Relaxed structures from a DFT study of these cases:
- a 2-atom Rh cluster on θ-TaN(0001), with a full layer of NH in the places of the next N
- a single Rh adatom on θ-TaN(0001), with a full layer of NH in the places of the next N
- a 3-atom Rh cluster on θ-TaN(0001), with a full layer of NH in the places of the next N
- a 4-atom Rh cluster on θ-TaN(0001), with a full layer of NH in the places of the next N
- a 5-atom Rh cluster on θ-TaN(0001), with a full layer of NH in the places of the next N
- a 6-atom Rh cluster on θ-TaN(0001), with a full layer of NH in the places of the next N

They can include metastable forms and reference structures, such as a clean host or a free molecule. Learned potentials proposed many of the starting structures, and made any amorphous part.

A slab (H12N48Rh6Ta48, net moment 4 μB), relaxed in PBEsol with the first 36 atoms held:
114
Lattice="10.1499 0 0 -5.0749 8.79 0 0 0 29.4" pbc="T T F"
Ta 0 0 2
Ta 5.075 0 2
Ta 2.537 1.465 2
Ta 7.612 1.465 2
Ta 0 2.93 2
Ta 5.075 2.93 2
Ta -2.538 4.395 2
Ta 2.537 4.395 2
Ta 0 5.86 2
Ta 5.075 5.86 2
Ta -2.538 7.325 2
Ta 2.537 7.325 2
N 3.383 0 3.44
N 8.458 0 3.44
N 0.846 1.465 3.44
N 5.921 1.465 3.44
N -1.692 2.93 3.44
N 3.383 2.93 3.44
N 0.846 4.395 3.44
N 5.921 4.395 3.44
N -1.692 5.86 3.44
N 3.383 5.86 3.44
N -4.229 7.325 3.44
N 0.846 7.325 3.44
Ta 0 0 4.88
Ta 5.075 0 4.88
Ta 2.537 1.465 4.88
Ta 7.612 1.465 4.88
Ta 0 2.93 4.88
Ta 5.075 2.93 4.88
Ta -2.538 4.395 4.88
Ta 2.537 4.395 4.88
Ta 0 5.86 4.88
Ta 5.075 5.86 4.88
Ta -2.538 7.325 4.88
Ta 2.537 7.325 4.88
N 3.385 -0.001 6.307
N 8.456 0 6.308
N 0.846 1.465 6.306
N 5.92 1.466 6.309
N 3.384 2.932 6.308
N 8.456 2.93 6.308
N 0.847 4.396 6.308
N 5.92 4.395 6.31
N -1.691 5.858 6.308
N 3.383 5.861 6.31
N 0.846 7.325 6.31
N 5.92 7.323 6.307
Ta 5.076 0 7.759
Ta 2.539 1.465 7.753
Ta 7.61 1.465 7.758
Ta -0.001 2.931 7.752
Ta 5.075 2.93 7.761
Ta 2.538 4.397 7.758
Ta 7.611 4.394 7.759
Ta 0.001 5.861 7.76
Ta 5.074 5.859 7.759
Ta -2.537 7.323 7.753
Ta 2.537 7.325 7.761
Ta 5.074 8.789 7.753
N 3.381 0 9.146
N 0.847 1.462 9.143
N -1.692 2.931 9.149
N 0.845 4.396 9.149
N -4.228 7.327 9.146
N 8.462 0.001 9.155
N 5.918 1.466 9.159
N 3.38 2.928 9.155
N 5.922 4.394 9.162
N -1.69 5.857 9.157
N 3.383 5.863 9.159
N 0.846 7.324 9.162
Ta 5.071 0.001 10.62
Ta 2.539 1.457 10.607
Ta 7.61 1.468 10.619
Ta -0.002 2.934 10.598
Ta 5.071 2.929 10.627
Ta -2.534 4.39 10.628
Ta 2.535 4.398 10.62
Ta 0.002 5.854 10.628
Ta 5.075 5.863 10.62
Ta -2.538 7.326 10.604
Ta 2.54 7.328 10.627
Ta -5.069 8.784 10.608
N 3.382 -0.001 11.82
N 8.456 0.009 11.84
N 0.836 1.48 11.803
N 5.92 1.465 11.844
N -1.688 2.923 11.83
N 3.376 2.936 11.84
N 0.85 4.389 11.831
N 5.917 4.397 11.848
N -1.696 5.867 11.84
N 3.383 5.861 11.844
N -4.229 7.325 11.82
N 0.845 7.33 11.848
H 0.835 1.491 12.848
H 8.575 0.077 12.864
H 5.928 1.456 12.866
H -1.547 2.87 12.885
H 3.259 2.865 12.864
H 0.818 4.241 12.887
H 5.933 4.418 12.871
H -1.732 5.93 12.864
H 3.388 5.85 12.866
H 0.82 7.328 12.87
H -4.162 7.4 12.883
H -1.792 8.772 12.884
Rh 0.853 3.723 14.948
Rh 0.04 0.552 14.988
Rh 2.013 1.717 14.969
Rh -1.158 2.535 14.958
Rh -3.882 7.338 14.984
Rh -1.866 8.528 14.974

A slab (H12N48Rh6Ta48, net moment 4.5 μB), relaxed in PBEsol with the first 36 atoms held:
114
Lattice="10.1499 0 0 -5.0749 8.79 0 0 0 29.4" pbc="T T F"
Ta 0 0 2
Ta 5.075 0 2
Ta 2.537 1.465 2
Ta 7.612 1.465 2
Ta 0 2.93 2
Ta 5.075 2.93 2
Ta -2.538 4.395 2
Ta 2.537 4.395 2
Ta 0 5.86 2
Ta 5.075 5.86 2
Ta -2.538 7.325 2
Ta 2.537 7.325 2
N 3.383 0 3.44
N 8.458 0 3.44
N 0.846 1.465 3.44
N 5.921 1.465 3.44
N -1.692 2.93 3.44
N 3.383 2.93 3.44
N 0.846 4.395 3.44
N 5.921 4.395 3.44
N -1.692 5.86 3.44
N 3.383 5.86 3.44
N -4.229 7.325 3.44
N 0.846 7.325 3.44
Ta 0 0 4.88
Ta 5.075 0 4.88
Ta 2.537 1.465 4.88
Ta 7.612 1.465 4.88
Ta 0 2.93 4.88
Ta 5.075 2.93 4.88
Ta -2.538 4.395 4.88
Ta 2.537 4.395 4.88
Ta 0 5.86 4.88
Ta 5.075 5.86 4.88
Ta -2.538 7.325 4.88
Ta 2.537 7.325 4.88
N 3.382 0.002 6.307
N 8.459 0.001 6.309
N 0.845 1.465 6.31
N 5.922 1.467 6.308
N -1.691 2.929 6.31
N 3.384 2.93 6.309
N 0.846 4.393 6.308
N 5.92 4.395 6.309
N -1.693 5.859 6.307
N 3.384 5.859 6.308
N 0.847 7.325 6.306
N 5.918 7.325 6.309
Ta -0.001 0.001 7.761
Ta 5.075 0.002 7.752
Ta 2.537 1.467 7.759
Ta 7.613 1.466 7.76
Ta 0 2.93 7.761
Ta 5.075 2.931 7.761
Ta 2.538 4.394 7.759
Ta 7.612 4.394 7.758
Ta 0 5.859 7.752
Ta 5.075 5.859 7.76
Ta -2.539 7.326 7.753
Ta 2.539 7.325 7.755
N 3.383 0 9.146
N -1.691 5.862 9.146
N 0.842 7.323 9.142
N 8.459 -0.001 9.156
N 0.846 1.464 9.162
N 5.919 1.465 9.154
N -1.69 2.931 9.16
N 3.383 2.929 9.161
N 0.843 4.398 9.151
N 5.922 4.396 9.16
N 3.384 5.858 9.157
N -4.229 7.326 9.156
Ta 5.072 0.001 10.602
Ta 2.537 1.463 10.622
Ta 7.612 1.465 10.623
Ta -0.001 2.929 10.628
Ta 5.074 2.929 10.626
Ta -2.537 4.394 10.616
Ta 2.536 4.396 10.619
Ta -0.002 5.863 10.608
Ta 5.075 5.86 10.622
Ta -2.534 7.326 10.602
Ta 2.54 7.325 10.604
Ta 5.074 8.786 10.629
N 3.39 -0.001 11.819
N 5.924 1.463 11.842
N 3.385 2.931 11.849
N 8.456 2.927 11.848
N 0.851 4.386 11.835
N 5.923 4.398 11.85
N -1.693 5.851 11.817
N 3.378 5.865 11.841
N -4.225 7.321 11.844
N 0.846 7.331 11.8
N 8.446 0 11.852
N 0.846 1.461 11.852
H 5.897 1.379 12.865
H 0.854 1.462 12.875
H -1.691 2.946 12.87
H 3.378 2.929 12.872
H 5.94 4.413 12.874
H 0.777 4.553 12.882
H -1.688 5.925 12.879
H 3.352 5.922 12.876
H -4.144 7.327 12.871
H 0.862 7.309 12.856
H -1.625 8.677 12.885
H 3.34 8.771 12.892
Rh 1.601 5.372 14.563
Rh 2.061 7.656 14.552
Rh -2.441 6.186 14.816
Rh -2.001 8.461 14.837
Rh -0.352 5.78 15.724
Rh 0.1 8.046 15.716

A slab (H12N48Rh6Ta48, net moment 3.9 μB), relaxed in PBEsol with the first 36 atoms held:
114
Lattice="10.1499 0 0 -5.0749 8.79 0 0 0 29.4" pbc="T T F"
Ta 0 0 2
Ta 5.075 0 2
Ta 2.537 1.465 2
Ta 7.612 1.465 2
Ta 0 2.93 2
Ta 5.075 2.93 2
Ta -2.538 4.395 2
Ta 2.537 4.395 2
Ta 0 5.86 2
Ta 5.075 5.86 2
Ta -2.538 7.325 2
Ta 2.537 7.325 2
N 3.383 0 3.44
N 8.458 0 3.44
N 0.846 1.465 3.44
N 5.921 1.465 3.44
N -1.692 2.93 3.44
N 3.383 2.93 3.44
N 0.846 4.395 3.44
N 5.921 4.395 3.44
N -1.692 5.86 3.44
N 3.383 5.86 3.44
N -4.229 7.325 3.44
N 0.846 7.325 3.44
Ta 0 0 4.88
Ta 5.075 0 4.88
Ta 2.537 1.465 4.88
Ta 7.612 1.465 4.88
Ta 0 2.93 4.88
Ta 5.075 2.93 4.88
Ta -2.538 4.395 4.88
Ta 2.537 4.395 4.88
Ta 0 5.86 4.88
Ta 5.075 5.86 4.88
Ta -2.538 7.325 4.88
Ta 2.537 7.325 4.88
N 0.845 1.465 6.308
N 5.92 1.464 6.308
N -1.69 2.932 6.308
N 3.382 2.931 6.308
N 0.844 4.396 6.309
N 5.92 4.395 6.309
N -1.691 5.861 6.31
N 3.383 5.861 6.309
N -4.229 7.324 6.309
N 0.845 7.325 6.31
N -1.692 8.789 6.309
N 3.385 8.787 6.308
Ta 7.613 1.464 7.749
Ta 5.072 0 7.761
Ta 2.539 1.464 7.756
Ta 0.004 2.932 7.757
Ta 5.073 2.928 7.754
Ta 2.536 4.398 7.757
Ta 7.611 4.393 7.757
Ta -0.002 5.863 7.761
Ta 5.073 5.858 7.759
Ta -2.539 7.322 7.759
Ta 2.535 7.327 7.759
Ta -5.072 8.788 7.757
N -1.689 2.93 9.15
N 8.463 0.002 9.15
N 0.854 1.466 9.156
N 5.915 1.467 9.169
N 3.393 2.935 9.166
N 0.846 4.401 9.158
N 5.912 4.377 9.169
N -1.699 5.854 9.16
N 3.379 5.865 9.158
N 0.837 7.342 9.172
N 5.919 7.318 9.158
N -1.689 8.785 9.165
Ta 2.54 1.466 10.602
Ta 7.642 1.469 10.579
Ta 0.01 2.933 10.623
Ta 5.069 2.925 10.626
Ta 2.534 4.415 10.61
Ta 7.612 4.382 10.62
Ta -0.008 5.865 10.622
Ta 5.065 5.854 10.619
Ta -2.546 7.304 10.619
Ta 2.536 7.337 10.627
Ta -5.063 8.788 10.617
Ta -0.02 8.787 10.643
N 8.469 0.003 11.843
N 0.843 1.464 11.847
N -1.688 2.927 11.84
N 0.844 4.398 11.849
N 3.382 5.865 11.847
N 5.992 1.457 11.876
N 3.338 2.931 11.886
N 5.916 4.411 11.902
N -1.692 5.849 11.852
N 0.854 7.299 11.873
N 5.914 7.323 11.852
N -1.74 8.788 11.905
H 6.646 1.284 12.679
H 2.942 3.011 12.844
H -2.239 8.685 12.83
H 8.463 0.025 12.869
H 0.849 1.469 12.87
H 8.38 2.904 12.866
H 0.837 4.414 12.87
H 6.121 4.639 12.895
H -1.669 5.845 12.875
H 3.402 5.822 12.869
H 0.941 7.268 12.902
H 5.875 7.309 12.873
Rh 5.026 2.734 13.375
Rh 4.64 0.381 13.587
Rh 6.516 2.665 15.307
Rh 6.125 0.401 15.501
Rh 4.177 3.102 15.646
Rh 3.784 0.824 15.826

A slab (H12N48Rh6Ta48, net moment 4 μB), relaxed in PBEsol with the first 36 atoms held:
114
Lattice="10.1499 0 0 -5.0749 8.79 0 0 0 29.4" pbc="T T F"
Ta 0 0 2
Ta 5.075 0 2
Ta 2.537 1.465 2
Ta 7.612 1.465 2
Ta 0 2.93 2
Ta 5.075 2.93 2
Ta -2.538 4.395 2
Ta 2.537 4.395 2
Ta 0 5.86 2
Ta 5.075 5.86 2
Ta -2.538 7.325 2
Ta 2.537 7.325 2
N 3.383 0 3.44
N 8.458 0 3.44
N 0.846 1.465 3.44
N 5.921 1.465 3.44
N -1.692 2.93 3.44
N 3.383 2.93 3.44
N 0.846 4.395 3.44
N 5.921 4.395 3.44
N -1.692 5.86 3.44
N 3.383 5.86 3.44
N -4.229 7.325 3.44
N 0.846 7.325 3.44
Ta 0 0 4.88
Ta 5.075 0 4.88
Ta 2.537 1.465 4.88
Ta 7.612 1.465 4.88
Ta 0 2.93 4.88
Ta 5.075 2.93 4.88
Ta -2.538 4.395 4.88
Ta 2.537 4.395 4.88
Ta 0 5.86 4.88
Ta 5.075 5.86 4.88
Ta -2.538 7.325 4.88
Ta 2.537 7.325 4.88
N 8.458 0 6.309
N 0.847 1.462 6.308
N 5.92 1.464 6.309
N 3.383 2.93 6.308
N 8.457 2.93 6.308
N 0.847 4.398 6.308
N 5.92 4.396 6.309
N -1.692 5.86 6.309
N 3.382 5.861 6.309
N -4.229 7.325 6.31
N 0.846 7.325 6.31
N -1.693 8.789 6.309
Ta 0 2.93 7.749
Ta 10.148 0.002 7.758
Ta 2.541 1.463 7.757
Ta 7.61 1.465 7.756
Ta 5.076 2.93 7.756
Ta 2.541 4.397 7.756
Ta 7.61 4.394 7.757
Ta -0.002 5.858 7.758
Ta 5.073 5.863 7.758
Ta -2.541 7.323 7.76
Ta 2.535 7.327 7.76
Ta -0.002 8.787 7.758
N 0.848 1.467 9.149
N 0.848 4.393 9.149
N 8.45 0.017 9.17
N 5.928 1.46 9.165
N 3.391 2.93 9.155
N 8.453 2.93 9.169
N 5.927 4.4 9.166
N -1.701 5.843 9.171
N 3.383 5.866 9.158
N 0.839 7.318 9.159
N 5.913 7.332 9.159
N -1.692 8.784 9.158
Ta -0.002 0.012 10.624
Ta 2.548 1.463 10.62
Ta 7.597 1.466 10.632
Ta 0.032 2.93 10.579
Ta 5.076 2.93 10.602
Ta 2.548 4.398 10.62
Ta 7.598 4.393 10.633
Ta -0.001 5.848 10.624
Ta 5.067 5.881 10.615
Ta -2.547 7.32 10.621
Ta 2.528 7.33 10.621
Ta -0.008 8.769 10.615
N 0.852 1.466 11.843
N 3.378 2.929 11.847
N 0.852 4.394 11.843
N 0.844 7.317 11.85
N 5.872 1.463 11.891
N -1.624 2.931 11.874
N 5.874 4.393 11.892
N -1.691 5.884 11.886
N 3.379 5.862 11.851
N -4.231 7.333 11.85
N -1.696 8.788 11.851
N 3.38 8.767 11.89
H -0.902 2.911 12.644
H 5.466 4.485 12.85
H 5.462 1.408 12.851
H 0.806 1.488 12.87
H 3.382 2.931 12.869
H 0.8 4.372 12.87
H 3.358 5.873 12.872
H -1.528 6.013 12.904
H -4.207 7.315 12.873
H 0.864 7.335 12.872
H 3.564 8.633 12.904
H -1.714 8.776 12.872
Rh 7.443 4.11 13.444
Rh 7.435 1.702 13.451
Rh 8.942 1.752 15.364
Rh -1.195 4.057 15.353
Rh 6.568 1.764 15.737
Rh 6.581 4.083 15.733

A slab (H12N48Rh6Ta48, net moment 2.6 μB), relaxed in PBEsol with the first 36 atoms held:
114
Lattice="10.1499 0 0 -5.0749 8.79 0 0 0 29.4" pbc="T T F"
Ta 0 0 2
Ta 5.075 0 2
Ta 2.537 1.465 2
Ta 7.612 1.465 2
Ta 0 2.93 2
Ta 5.075 2.93 2
Ta -2.538 4.395 2
Ta 2.537 4.395 2
Ta 0 5.86 2
Ta 5.075 5.86 2
Ta -2.538 7.325 2
Ta 2.537 7.325 2
N 3.383 0 3.44
N 8.458 0 3.44
N 0.846 1.465 3.44
N 5.921 1.465 3.44
N -1.692 2.93 3.44
N 3.383 2.93 3.44
N 0.846 4.395 3.44
N 5.921 4.395 3.44
N -1.692 5.86 3.44
N 3.383 5.86 3.44
N -4.229 7.325 3.44
N 0.846 7.325 3.44
Ta 0 0 4.88
Ta 5.075 0 4.88
Ta 2.537 1.465 4.88
Ta 7.612 1.465 4.88
Ta 0 2.93 4.88
Ta 5.075 2.93 4.88
Ta -2.538 4.395 4.88
Ta 2.537 4.395 4.88
Ta 0 5.86 4.88
Ta 5.075 5.86 4.88
Ta -2.538 7.325 4.88
Ta 2.537 7.325 4.88
N 3.384 -0.001 6.31
N 8.458 0.001 6.31
N 0.845 1.466 6.31
N 5.92 1.465 6.309
N -1.692 2.93 6.31
N 3.383 2.93 6.31
N 0.846 4.395 6.309
N 5.92 4.394 6.31
N -1.691 5.86 6.31
N 3.383 5.859 6.31
N -4.229 7.325 6.308
N 0.846 7.325 6.31
Ta 5.075 -0.001 7.759
Ta 2.536 1.463 7.759
Ta 7.612 1.466 7.759
Ta -0.001 2.93 7.759
Ta 5.074 2.93 7.759
Ta -2.539 4.397 7.759
Ta 2.538 4.394 7.759
Ta 0 5.86 7.759
Ta 5.076 5.862 7.752
Ta -2.54 7.325 7.751
Ta 2.54 7.325 7.759
Ta -5.074 8.788 7.751
N 8.465 0.002 9.163
N 0.84 1.459 9.163
N 5.921 1.465 9.163
N -1.696 2.937 9.162
N 3.379 2.923 9.162
N 0.845 4.395 9.163
N 5.915 4.401 9.164
N -1.694 5.867 9.163
N 3.392 5.859 9.163
N -4.229 7.325 9.16
N 0.854 7.325 9.162
N -1.694 8.782 9.163
Ta -0.009 0.015 10.625
Ta 2.535 1.46 10.619
Ta 7.611 1.478 10.62
Ta -0.011 2.937 10.62
Ta 5.064 2.922 10.619
Ta 2.536 4.382 10.619
Ta 7.609 4.399 10.62
Ta 5.068 5.848 10.629
Ta 0.012 5.865 10.619
Ta -2.521 7.325 10.627
Ta 2.543 7.324 10.619
Ta 0.011 8.784 10.62
N -4.228 7.331 11.823
N 3.403 0.016 11.887
N 8.435 0.007 11.889
N 0.851 1.49 11.887
N 5.92 1.465 11.851
N -1.697 2.939 11.852
N 3.378 2.921 11.85
N 0.846 4.395 11.851
N 5.922 4.368 11.89
N -1.673 5.844 11.889
N 3.358 5.848 11.889
N 0.856 7.325 11.851
H 8.167 0.013 12.903
H 3.517 0.24 12.905
H 5.917 1.467 12.872
H 0.984 1.702 12.904
H -1.684 2.919 12.874
H 3.393 2.947 12.873
H 6.074 4.142 12.905
H 0.849 4.395 12.872
H -1.535 5.609 12.903
H 3.092 5.869 12.905
H 0.831 7.326 12.874
Rh 5.152 8.623 13.346
Rh 5.133 5.951 13.364
Rh -2.696 7.305 13.356
H 5.916 7.289 14.505
Rh 6.662 5.992 15.416
Rh 4.42 7.291 15.423
Rh -3.49 8.587 15.428

A slab (H12N48Rh6Ta48, net moment 7 μB), relaxed in r2SCAN+rVV10 with the first 36 atoms held:
114
Lattice="10.1499 0 0 -5.0749 8.79 0 0 0 29.4" pbc="T T F"
Ta 0 0 2
Ta 5.075 0 2
Ta 2.537 1.465 2
Ta 7.612 1.465 2
Ta 0 2.93 2
Ta 5.075 2.93 2
Ta -2.538 4.395 2
Ta 2.537 4.395 2
Ta 0 5.86 2
Ta 5.075 5.86 2
Ta -2.538 7.325 2
Ta 2.537 7.325 2
N 3.383 0 3.44
N 8.458 0 3.44
N 0.846 1.465 3.44
N 5.921 1.465 3.44
N -1.692 2.93 3.44
N 3.383 2.93 3.44
N 0.846 4.395 3.44
N 5.921 4.395 3.44
N -1.692 5.86 3.44
N 3.383 5.86 3.44
N -4.229 7.325 3.44
N 0.846 7.325 3.44
Ta 0 0 4.88
Ta 5.075 0 4.88
Ta 2.537 1.465 4.88
Ta 7.612 1.465 4.88
Ta 0 2.93 4.88
Ta 5.075 2.93 4.88
Ta -2.538 4.395 4.88
Ta 2.537 4.395 4.88
Ta 0 5.86 4.88
Ta 5.075 5.86 4.88
Ta -2.538 7.325 4.88
Ta 2.537 7.325 4.88
N 3.381 0 6.314
N 8.458 -0.001 6.314
N 0.846 1.465 6.314
N 5.92 1.467 6.313
N -1.692 2.931 6.315
N 3.383 2.931 6.316
N 0.845 4.395 6.316
N 5.922 4.395 6.315
N -1.691 5.86 6.317
N 3.382 5.86 6.315
N -4.228 7.325 6.314
N 0.845 7.323 6.314
Ta 5.075 0.002 7.765
Ta 2.536 1.468 7.769
Ta 7.61 1.462 7.766
Ta 0 2.928 7.766
Ta 5.074 2.934 7.77
Ta -2.534 4.394 7.77
Ta 2.534 4.396 7.773
Ta 0.003 5.858 7.776
Ta 5.075 5.861 7.766
Ta -2.533 7.327 7.772
Ta 2.535 7.323 7.768
Ta 5.074 8.788 7.767
N 3.382 0.006 9.172
N 0.84 1.46 9.172
N 5.921 1.472 9.169
N 3.378 2.944 9.181
N 8.458 2.923 9.173
N 0.843 4.392 9.181
N 5.926 4.396 9.174
N -1.674 5.86 9.188
N 3.378 5.866 9.187
N -4.226 7.332 9.172
N 0.851 7.321 9.187
N 3.374 8.773 9.18
Ta 5.077 0.026 10.612
Ta 2.534 1.479 10.64
Ta 7.604 1.456 10.637
Ta -0.011 2.904 10.629
Ta -2.517 4.374 10.644
Ta 5.075 5.872 10.616
Ta 5.073 8.78 10.635
Ta 5.073 2.939 10.651
Ta 2.526 4.393 10.657
Ta 0.002 5.842 10.666
Ta -2.517 7.347 10.653
Ta 2.533 7.324 10.655
N 3.386 0.012 11.87
N 8.467 0.012 11.94
N 0.848 1.45 11.88
N 5.921 1.471 11.866
N 3.394 2.925 11.882
N 8.453 2.919 11.879
N 5.934 4.415 11.865
N 3.445 5.829 11.909
N -1.722 5.863 11.88
N -4.22 7.315 11.861
N 0.782 7.371 11.912
N 0.847 4.377 12.008
H 0.484 3.593 12.594
H 3.772 5.505 12.82
H 0.312 7.542 12.803
H 3.38 0.023 12.883
H 8.681 0.356 12.883
H 0.881 1.391 12.893
H 5.936 1.402 12.88
H 3.368 2.935 12.896
H 8.395 2.942 12.891
H 5.957 4.449 12.878
H -1.728 5.849 12.895
H 5.877 7.28 12.874
Rh 2.475 7.269 13.411
Rh 1.25 5.295 13.813
Rh 3.701 7.014 15.515
Rh 1.628 8.281 15.47
Rh 0.421 6.324 15.82
Rh 2.5 5.05 15.857

A slab (H12N48Rh6Ta48, net moment 6.9 μB), relaxed in RPBE with the first 36 atoms held:
114
Lattice="10.1499 0 0 -5.0749 8.79 0 0 0 29.4" pbc="T T F"
Ta 0 0 2
Ta 5.075 0 2
Ta 2.537 1.465 2
Ta 7.612 1.465 2
Ta 0 2.93 2
Ta 5.075 2.93 2
Ta -2.538 4.395 2
Ta 2.537 4.395 2
Ta 0 5.86 2
Ta 5.075 5.86 2
Ta -2.538 7.325 2
Ta 2.537 7.325 2
N 3.383 0 3.44
N 8.458 0 3.44
N 0.846 1.465 3.44
N 5.921 1.465 3.44
N -1.692 2.93 3.44
N 3.383 2.93 3.44
N 0.846 4.395 3.44
N 5.921 4.395 3.44
N -1.692 5.86 3.44
N 3.383 5.86 3.44
N -4.229 7.325 3.44
N 0.846 7.325 3.44
Ta 0 0 4.88
Ta 5.075 0 4.88
Ta 2.537 1.465 4.88
Ta 7.612 1.465 4.88
Ta 0 2.93 4.88
Ta 5.075 2.93 4.88
Ta -2.538 4.395 4.88
Ta 2.537 4.395 4.88
Ta 0 5.86 4.88
Ta 5.075 5.86 4.88
Ta -2.538 7.325 4.88
Ta 2.537 7.325 4.88
N 3.383 0.001 6.335
N 8.458 0.001 6.336
N 0.846 1.465 6.336
N 5.921 1.466 6.336
N -1.692 2.929 6.336
N 3.384 2.93 6.336
N 0.846 4.394 6.336
N 5.92 4.395 6.335
N -1.692 5.86 6.334
N 3.383 5.86 6.336
N 0.846 7.325 6.335
N 5.919 7.325 6.335
Ta -0.001 0.001 7.816
Ta 5.075 0.001 7.813
Ta 2.538 1.465 7.815
Ta 7.613 1.465 7.816
Ta 0 2.929 7.816
Ta 5.075 2.93 7.815
Ta -2.538 4.394 7.813
Ta 2.538 4.394 7.815
Ta 0 5.86 7.813
Ta 5.074 5.86 7.814
Ta -2.538 7.326 7.811
Ta 2.537 7.325 7.814
N 3.384 -0.001 9.235
N 8.458 0 9.241
N 0.847 1.464 9.241
N 5.921 1.465 9.241
N -1.691 2.931 9.24
N 3.384 2.929 9.241
N 0.845 4.396 9.24
N 5.92 4.396 9.238
N -1.692 5.861 9.235
N 3.382 5.86 9.24
N 0.844 7.324 9.238
N 5.92 7.325 9.238
Ta 5.075 0 10.725
Ta 10.148 0.001 10.732
Ta 2.539 1.463 10.73
Ta 7.615 1.467 10.732
Ta 0.001 2.929 10.73
Ta 5.076 2.93 10.729
Ta -2.538 4.396 10.721
Ta 2.538 4.393 10.726
Ta -0.002 5.86 10.724
Ta 5.072 5.861 10.728
Ta -2.539 7.326 10.714
Ta 2.537 7.325 10.726
N 0.849 1.466 11.986
N 5.923 1.465 11.982
N -1.692 2.934 11.982
N 3.385 2.932 11.981
N 0.847 4.396 11.978
N 5.922 4.399 11.98
N -1.694 5.86 11.964
N 3.379 5.859 11.979
N -4.225 7.323 11.977
N 0.845 7.326 11.976
N -1.689 8.788 11.972
N 3.379 8.787 11.986
H 5.913 1.448 13
H 0.862 1.465 13.005
H 3.385 2.938 12.999
H -1.69 2.974 13
H 0.843 4.437 12.998
H 5.939 4.413 12.999
H -1.719 5.888 12.993
H 3.349 5.864 12.998
H -4.177 7.312 12.996
H 0.826 7.316 12.996
H -1.682 8.707 13.003
H 3.359 8.76 13.005
Rh -2.74 5.822 15.404
Rh -2.202 8.117 15.389
Rh 2.002 7.091 16.229
Rh 1.444 4.81 16.296
Rh -0.274 7.658 16.743
Rh -0.83 5.381 16.78

A slab (H12N48Rh6Ta48, net moment 7.1 μB), relaxed in r2SCAN+rVV10 with the first 36 atoms held:
114
Lattice="10.1499 0 0 -5.0749 8.79 0 0 0 29.4" pbc="T T F"
Ta 0 0 2
Ta 5.075 0 2
Ta 2.537 1.465 2
Ta 7.612 1.465 2
Ta 0 2.93 2
Ta 5.075 2.93 2
Ta -2.538 4.395 2
Ta 2.537 4.395 2
Ta 0 5.86 2
Ta 5.075 5.86 2
Ta -2.538 7.325 2
Ta 2.537 7.325 2
N 3.383 0 3.44
N 8.458 0 3.44
N 0.846 1.465 3.44
N 5.921 1.465 3.44
N -1.692 2.93 3.44
N 3.383 2.93 3.44
N 0.846 4.395 3.44
N 5.921 4.395 3.44
N -1.692 5.86 3.44
N 3.383 5.86 3.44
N -4.229 7.325 3.44
N 0.846 7.325 3.44
Ta 0 0 4.88
Ta 5.075 0 4.88
Ta 2.537 1.465 4.88
Ta 7.612 1.465 4.88
Ta 0 2.93 4.88
Ta 5.075 2.93 4.88
Ta -2.538 4.395 4.88
Ta 2.537 4.395 4.88
Ta 0 5.86 4.88
Ta 5.075 5.86 4.88
Ta -2.538 7.325 4.88
Ta 2.537 7.325 4.88
N 3.384 -0.001 6.315
N 0.845 1.465 6.314
N 5.919 1.463 6.314
N -1.69 2.932 6.313
N 3.383 2.931 6.314
N 0.844 4.396 6.315
N 5.92 4.395 6.314
N -1.691 5.861 6.316
N 3.383 5.861 6.315
N -4.229 7.324 6.314
N 0.845 7.326 6.317
N 3.384 8.788 6.314
Ta 5.072 0.001 7.776
Ta 2.539 1.464 7.768
Ta 7.613 1.465 7.762
Ta 0.003 2.932 7.769
Ta 5.074 2.928 7.767
Ta 2.537 4.397 7.768
Ta 7.611 4.393 7.769
Ta -0.003 5.863 7.773
Ta 5.073 5.858 7.77
Ta -2.539 7.323 7.77
Ta 2.536 7.328 7.772
Ta -5.072 8.789 7.768
N 8.461 0.002 9.169
N 0.855 1.467 9.172
N 5.917 1.468 9.188
N -1.689 2.929 9.169
N 3.394 2.935 9.182
N 0.847 4.399 9.175
N 5.913 4.377 9.184
N -1.698 5.854 9.177
N 3.381 5.866 9.175
N 0.837 7.341 9.191
N 5.92 7.319 9.173
N -1.69 8.785 9.182
Ta 0.014 0.001 10.639
Ta 2.544 1.466 10.628
Ta 7.638 1.47 10.605
Ta 0.01 2.932 10.646
Ta 2.542 4.406 10.628
Ta 7.609 4.382 10.642
Ta -0.02 5.863 10.646
Ta 5.066 5.855 10.64
Ta -2.548 7.304 10.639
Ta 5.074 2.927 10.652
Ta 2.54 7.347 10.652
Ta -0.018 8.785 10.671
N 3.331 0 11.943
N 8.472 0.005 11.871
N 5.984 1.45 11.917
N 0.846 1.466 11.874
N -1.687 2.93 11.866
N 3.333 2.934 11.915
N 0.852 4.406 11.87
N 5.917 4.418 11.938
N -1.697 5.852 11.881
N 3.374 5.863 11.869
N 0.858 7.294 11.894
N 5.913 7.325 11.88
H 6.609 1.266 12.713
H 2.894 3.015 12.836
H -2.286 8.614 12.811
H 8.485 0.011 12.886
H 0.856 1.467 12.888
H 8.411 2.912 12.883
H 0.857 4.429 12.884
H 6.137 4.699 12.899
H -1.667 5.846 12.895
H 3.383 5.818 12.883
H 0.926 7.241 12.909
H 5.867 7.309 12.892
Rh 5.023 2.771 13.421
Rh 4.526 0.461 13.706
Rh 6.454 2.726 15.398
Rh 4.089 3.286 15.621
Rh 5.949 0.481 15.658
Rh 3.58 1.024 15.875
